Relaxed crystal structures

VFe (Fd-3m), relaxed in r2SCAN:
{"group": "Fd-3m", "origin": 1, "cell": {"a": 5.812}, "sites": [["V", "8a", 0, 0, 0], ["Fe", "8b", 0.5, 0.5, 0.5]]}

VFe (Fd-3m), no spin, relaxed in r2SCAN:
{"group": "Fd-3m", "origin": 1, "cell": {"a": 5.673}, "sites": [["V", "8a", 0, 0, 0], ["Fe", "8b", 0.5, 0.5, 0.5]]}

VFe (Pm-3m), no spin, relaxed in r2SCAN:
{"group": "Pm-3m", "cell": {"a": 2.842}, "sites": [["V", "1a", 0, 0, 0], ["Fe", "1b", 0.5, 0.5, 0.5]]}
